Relaxed structures: Fm-3m Ag(100) on R-3m ScAlCO(10-11)

8 cells of Ag(100) on 2 of ScAlCO(10-11), with [01-3] along [1-210]; the film is strained by +1.8% and −3.1% in the plane and +0.9% along its normal. The learned potential PET-MAD placed the film on the substrate, for up to three pairs of terminations. DFT then relaxed up to 6 Å on each side of the interface, with the rest of the substrate held and the rest of the film rigid, and the same atoms of each slab alone.

The interface (Ag48Al32C32O32Sc32), relaxed in r2SCAN+rVV10:
176
Lattice="6.5369 0 0 -1.6342 10.0606 0 0 0 48" pbc="T T F"
Sc 3.308 2.546 6.996
O 1.746 7.236 7.47
O 4.786 7.234 7.466
Al 1.696 5.515 7.858
Al 4.864 5.517 7.861
C 4.78 1.399 8.004
C 1.744 1.705 7.991
Sc 3.26 8.502 8.213
C 3.288 4.583 8.429
Sc -0.014 7.917 8.366
C 0.009 4.989 8.556
Al 0.042 1.069 8.68
Al 3.193 0.924 9.061
O 5.023 9.305 9.085
O 1.52 9.19 9.22
Sc 4.918 3.147 9.618
Sc 1.615 3.219 9.593
O 3.327 7.398 10.159
Al 3.302 5.568 10.405
O -0.069 7.387 10.366
Al -0.022 5.569 10.456
C 0 1.947 10.704
C 3.264 1.983 10.782
Sc 4.912 8.638 11.048
Sc 1.652 8.354 11.087
C 4.896 4.895 11.387
C 1.651 4.982 11.369
Al 1.636 1.333 11.748
Al 4.896 1.329 11.748
O 0.032 9.576 11.941
O 3.238 9.564 11.918
Sc 0 3.57 12.471
Sc 3.268 3.57 12.471
O 1.634 7.649 13.035
O 4.903 7.649 13.035
Al 1.634 5.825 13.207
Al 4.903 5.825 13.207
C 1.634 2.202 13.548
C 4.903 2.202 13.548
Sc 0 8.733 13.88
Sc 3.268 8.733 13.88
C 0 5.204 14.213
C 3.268 5.204 14.213
Al 0 1.581 14.554
Al 3.268 1.581 14.554
O 1.634 9.817 14.726
O 4.903 9.817 14.726
Sc 1.634 3.836 15.289
Sc 4.903 3.836 15.289
O 0 7.915 15.853
O 3.269 7.915 15.853
Al 0 6.091 16.025
Al 3.268 6.091 16.025
C 0 2.468 16.366
C 3.268 2.468 16.366
Sc 1.634 8.999 16.698
Sc 4.903 8.999 16.698
C 1.634 5.469 17.031
C 4.903 5.469 17.031
Al 1.634 1.846 17.372
Al 4.903 1.846 17.372
O 1.634 0.022 17.544
O 4.903 0.022 17.544
Sc 0 4.101 18.108
Sc 3.269 4.101 18.108
O 1.634 8.18 18.671
O 4.903 8.18 18.671
Al 1.634 6.356 18.843
Al 4.903 6.356 18.843
C 1.634 2.733 19.184
C 4.903 2.733 19.184
Sc 0 9.264 19.517
Sc 3.268 9.264 19.517
C 0 5.734 19.849
C 3.268 5.734 19.849
Al 0 2.112 20.19
Al 3.268 2.112 20.19
O 0 0.288 20.362
O 3.268 0.288 20.362
Sc 1.634 4.367 20.926
Sc 4.903 4.367 20.926
O 0 8.446 21.489
O 3.268 8.446 21.489
Al 0 6.622 21.661
Al 3.268 6.622 21.661
C 0 2.999 22.002
C 3.268 2.999 22.002
Sc 1.634 9.53 22.335
Sc 4.903 9.53 22.335
C 1.634 6 22.667
C 4.903 6 22.667
Al 1.634 2.377 23.008
Al 4.903 2.377 23.008
O 1.634 0.553 23.18
O 4.903 0.553 23.18
Sc 3.268 4.638 23.733
Sc -0.003 4.635 23.753
O 1.632 8.709 24.29
O 4.908 8.711 24.295
Al 1.632 6.892 24.471
Al 4.902 6.89 24.475
C 1.625 3.257 24.831
C 4.905 3.268 24.828
Sc 0.001 9.844 25.146
Sc 3.273 9.799 25.151
C -0.001 6.229 25.459
C 3.264 6.233 25.49
Al -0.01 2.638 25.838
Al 3.269 2.614 25.791
O -0.009 0.82 26.003
O 3.285 0.801 25.973
Sc 1.651 4.913 26.551
Sc 4.868 4.913 26.569
O 0.015 8.949 27.007
O 3.274 8.934 27.038
Al -0.006 7.183 27.219
Al 3.269 7.158 27.306
C 3.267 3.467 27.601
C -0.005 3.629 27.703
Sc 4.915 9.942 27.969
Sc 1.647 10.002 27.963
C 1.573 6.622 28.273
C 4.948 6.56 28.25
O 1.629 1.02 28.479
O 4.942 1.035 28.54
Al 1.644 2.8 28.51
Al 4.884 2.824 28.556
Ag 3.037 5.191 29.195
Sc -0.014 5.368 29.275
Ag 1.9 7.745 30.225
Ag 4.625 7.243 30.363
Ag 5.25 0.065 30.815
Ag -0.236 9.296 30.81
Ag 0.238 2.734 30.895
Ag 2.791 1.582 30.957
Ag 4.29 3.866 31.027
Ag 3.189 5.995 32.565
Ag 0.532 7.141 32.663
Ag 2.083 3.477 32.849
Ag 4.484 8.431 32.846
Ag 1.809 9.574 32.792
Ag 0.824 0.893 32.936
Ag 4.775 2.026 32.948
Ag -0.533 4.673 32.89
Ag 3.988 4.037 34.848
Ag 5.192 6.54 34.837
Ag 2.548 7.765 34.837
Ag 5.428 0.196 34.923
Ag 2.785 1.486 34.879
Ag 0.13 2.776 34.918
Ag 1.359 5.308 34.851
Ag -0.073 9.012 34.883
Ag 0.833 0.865 36.922
Ag 4.714 2.123 36.922
Ag 2.058 3.38 36.922
Ag -0.597 4.638 36.922
Ag 3.284 5.896 36.922
Ag 0.628 7.153 36.922
Ag 4.51 8.411 36.922
Ag 1.854 9.668 36.922
Ag 5.424 0.231 38.987
Ag 2.769 1.488 38.987
Ag 0.113 2.746 38.987
Ag 3.994 4.003 38.987
Ag 1.339 5.261 38.987
Ag 5.22 6.519 38.987
Ag 2.564 7.776 38.987
Ag -0.091 9.034 38.987
Ag 0.827 0.861 41.014
Ag 4.709 2.119 41.014
Ag 2.053 3.376 41.014
Ag -0.603 4.634 41.014
Ag 3.279 5.891 41.014
Ag 0.623 7.149 41.014
Ag 4.504 8.407 41.014
Ag 1.849 9.664 41.014

The strained slab of Fm-3m Ag(100) alone (Ag48), relaxed in r2SCAN+rVV10:
48
Lattice="6.5369 0 0 -1.6342 10.0606 0 0 0 24" pbc="T T F"
Ag 5.418 0.217 6.878
Ag 2.763 1.475 6.878
Ag 0.107 2.732 6.878
Ag 3.988 3.99 6.878
Ag 1.333 5.247 6.878
Ag 5.214 6.505 6.878
Ag 2.558 7.763 6.878
Ag -0.097 9.02 6.878
Ag 0.823 0.844 8.905
Ag 4.704 2.102 8.905
Ag 2.048 3.36 8.905
Ag -0.607 4.617 8.905
Ag 3.274 5.875 8.905
Ag 0.618 7.132 8.905
Ag 4.5 8.39 8.905
Ag 1.844 9.647 8.905
Ag 5.42 0.216 10.97
Ag 2.764 1.474 10.97
Ag 0.109 2.731 10.97
Ag 3.99 3.989 10.97
Ag 1.335 5.246 10.97
Ag 5.216 6.504 10.97
Ag 2.56 7.761 10.97
Ag -0.095 9.019 10.97
Ag 0.825 0.845 13.03
Ag 4.706 2.103 13.03
Ag 2.051 3.36 13.03
Ag -0.605 4.618 13.03
Ag 3.276 5.875 13.03
Ag 0.621 7.133 13.03
Ag 4.502 8.39 13.03
Ag 1.846 9.648 13.03
Ag 5.416 0.21 15.096
Ag 2.761 1.468 15.096
Ag 0.105 2.726 15.096
Ag 3.986 3.983 15.096
Ag 1.331 5.241 15.096
Ag 5.212 6.498 15.096
Ag 2.557 7.756 15.096
Ag -0.099 9.013 15.096
Ag 0.82 0.841 17.122
Ag 4.701 2.099 17.122
Ag 2.045 3.356 17.122
Ag -0.611 4.614 17.122
Ag 3.271 5.871 17.122
Ag 0.615 7.129 17.122
Ag 4.497 8.386 17.122
Ag 1.841 9.644 17.122
